Relaxed structures: Fm-3m PbF2(110) on I-42d AgInSe2(110)

2 cells of PbF2(110) on 1 of AgInSe2(110), with [1-12] along [1-11]; the film is strained by +4.0% and −0.1% in the plane and −2.1% along its normal. The learned potential PET-MAD placed the film on the substrate, for up to three pairs of terminations. DFT then relaxed up to 6 Å on each side of the interface, with the rest of the substrate held and the rest of the film rigid, and the same atoms of each slab alone.

The interface (11 Ag, 36 F, 11 In, 18 Pb and 22 Se atoms), relaxed in r2SCAN+rVV10:
98
Lattice="7.312 0 0 -2.1758 6.9808 0 0 0 53.76" pbc="T T F"
Se 2.698 6.185 6.658
Se 0.02 2.693 7.207
In 6.842 0.235 7.788
Ag 2.326 3.939 7.832
Ag 1.826 6.789 9.036
In -1.106 3.61 9.339
Se -0.856 6.192 9.331
Se 3.831 2.529 9.414
Ag 7.294 0.004 11.486
Se 0.095 2.654 11.462
In 2.56 3.462 11.483
Se 2.64 6.073 11.477
In 3.656 0 13.647
Se 3.74 2.599 13.624
Ag -1.088 3.49 13.647
Se -0.976 6.127 13.67
In 0 0 15.814
Se 0.085 2.599 15.837
Ag 2.568 3.49 15.814
Se 2.68 6.127 15.791
Ag 3.656 0 17.98
Se 3.768 2.636 18.003
In -1.088 3.49 17.98
Se -1.003 6.09 17.957
Ag 0 0 20.147
Se 0.112 2.636 20.124
In 2.568 3.49 20.147
Se 2.653 6.09 20.17
In 3.656 0 22.314
Se 3.74 2.599 22.291
Ag -1.088 3.49 22.314
Se -0.976 6.127 22.337
Ag 2.49 3.47 24.44
Se 0 2.57 24.516
Se 2.678 6.119 24.47
In 5.139 6.959 24.481
Se -0.801 6.021 26.496
In 6.013 3.462 26.588
Se 3.563 2.62 26.714
Ag 1.806 6.954 26.823
Ag 7.119 0.003 28.249
In 2.149 3.79 28.582
Se -0.12 2.603 28.728
Se 2.686 6.175 29.121
F 2.715 3.097 30.497
Pb 2.744 0.492 30.916
Pb 5.373 4.13 30.922
F -1.848 6.683 30.898
F 0.283 5.019 31.09
F 4.864 1.741 31.357
Pb 6.378 0.598 32.764
F -0.73 3.222 32.81
Pb 1.66 4.054 32.828
F 4.174 4.893 32.831
F 1.736 6.606 32.816
F 1.598 1.458 32.864
F 0.517 4.887 34.838
Pb 2.746 0.577 34.91
F 5.213 1.457 34.893
F 2.916 3.155 34.937
Pb 5.323 4.046 34.915
F -1.821 6.615 34.949
Pb 6.419 0.553 36.933
F 1.551 1.448 36.93
F -0.766 3.153 36.928
Pb 1.676 4.043 36.933
F 4.119 4.938 36.93
F 1.802 6.644 36.928
Pb 2.764 0.553 38.974
F 5.207 1.448 38.971
F 2.89 3.153 38.969
Pb 5.332 4.043 38.974
F 0.463 4.938 38.971
F -1.854 6.644 38.969
Pb 6.419 0.553 41.015
F 1.551 1.448 41.012
F -0.766 3.153 41.011
Pb 1.676 4.043 41.015
F 4.119 4.938 41.012
F 1.802 6.644 41.011
Pb 2.757 0.544 43.02
F 5.199 1.458 43.031
F 2.913 3.147 43.028
Pb 5.325 4.034 43.02
F 0.455 4.948 43.031
F -1.831 6.638 43.028
Pb 6.405 0.531 45.223
F 1.603 1.381 45.206
F -0.836 3.18 45.207
Pb 1.661 4.022 45.223
F 4.171 4.872 45.206
F 1.733 6.67 45.207
F 5.181 1.525 47.002
F 2.974 3.146 47.006
F 0.437 5.015 47.002
F -1.77 6.637 47.006
Pb 2.667 0.418 47.065
Pb 5.235 3.908 47.065

The strained slab of Fm-3m PbF2(110) alone (36 F and 18 Pb atoms), relaxed in r2SCAN+rVV10:
54
Lattice="7.312 0 0 -2.1758 6.9808 0 0 0 30.24" pbc="T T F"
Pb 2.667 0.428 7.06
F 5.171 1.526 7.125
F 2.972 3.145 7.121
Pb 5.234 3.917 7.058
F 0.43 5.017 7.122
F -1.772 6.638 7.123
Pb 6.403 0.537 8.896
F 1.592 1.386 8.897
F -0.841 3.178 8.9
Pb 1.66 4.026 8.893
F 4.158 4.877 8.896
F 1.725 6.668 8.9
Pb 2.756 0.557 11.087
F 5.194 1.473 11.077
F 2.904 3.15 11.079
Pb 5.323 4.049 11.087
F 0.45 4.961 11.079
F -1.839 6.641 11.084
Pb 6.417 0.557 13.081
F 1.548 1.452 13.078
F -0.769 3.157 13.076
Pb 1.673 4.047 13.081
F 4.116 4.942 13.078
F 1.799 6.647 13.076
Pb 2.761 0.557 15.122
F 5.204 1.452 15.119
F 2.887 3.157 15.117
Pb 5.329 4.047 15.122
F 0.46 4.942 15.119
F -1.857 6.647 15.117
Pb 6.417 0.557 17.163
F 1.548 1.452 17.16
F -0.769 3.157 17.158
Pb 1.673 4.047 17.163
F 4.116 4.942 17.16
F 1.799 6.647 17.158
Pb 2.754 0.548 19.168
F 5.196 1.462 19.179
F 2.91 3.151 19.176
Pb 5.322 4.038 19.168
F 0.452 4.952 19.179
F -1.834 6.642 19.176
Pb 6.402 0.535 21.371
F 1.6 1.385 21.354
F -0.838 3.184 21.355
Pb 1.658 4.026 21.371
F 4.168 4.876 21.354
F 1.73 6.674 21.355
Pb 2.664 0.422 23.213
F 5.178 1.529 23.15
F 2.971 3.15 23.154
Pb 5.232 3.912 23.213
F 0.434 5.019 23.15
F -1.773 6.641 23.154
